Relaxed structures from a DFT study of a free-standing 0.93 nm thick (111) film of NiSi2 (Fm-3m); 9 atomic layers, both faces Si-terminated and cut 0.78 Å above the next Ni layer

They can include metastable forms, forms that only their symmetry keeps from distorting, and reference structures, such as a clean host or a free molecule. Many lattices were held, and may come from another functional.

A film (3 Ni and 6 Si atoms), relaxed in PBEsol:
9
Lattice="3.8064 0 0 1.9032 3.2965 0 0 0 22.8" pbc="T T F"
Si 1.903 1.099 7.63
Ni 0 0 8.325
Si 3.806 2.198 9.041
Si 0 0 10.619
Ni 3.806 2.198 11.4
Si 1.903 1.099 12.181
Si 3.806 2.198 13.759
Ni 1.903 1.099 14.475
Si 0 0 15.17

A film (3 Ni and 6 Si atoms), relaxed in r2SCAN:
9
Lattice="3.8064 0 0 1.9032 3.2965 0 0 0 22.8" pbc="T T F"
Si 1.903 1.099 7.627
Ni 0 0 8.334
Si 3.806 2.198 9.037
Si 0 0 10.62
Ni 3.806 2.198 11.4
Si 1.903 1.099 12.18
Si 3.806 2.198 13.763
Ni 1.903 1.099 14.466
Si 0 0 15.173
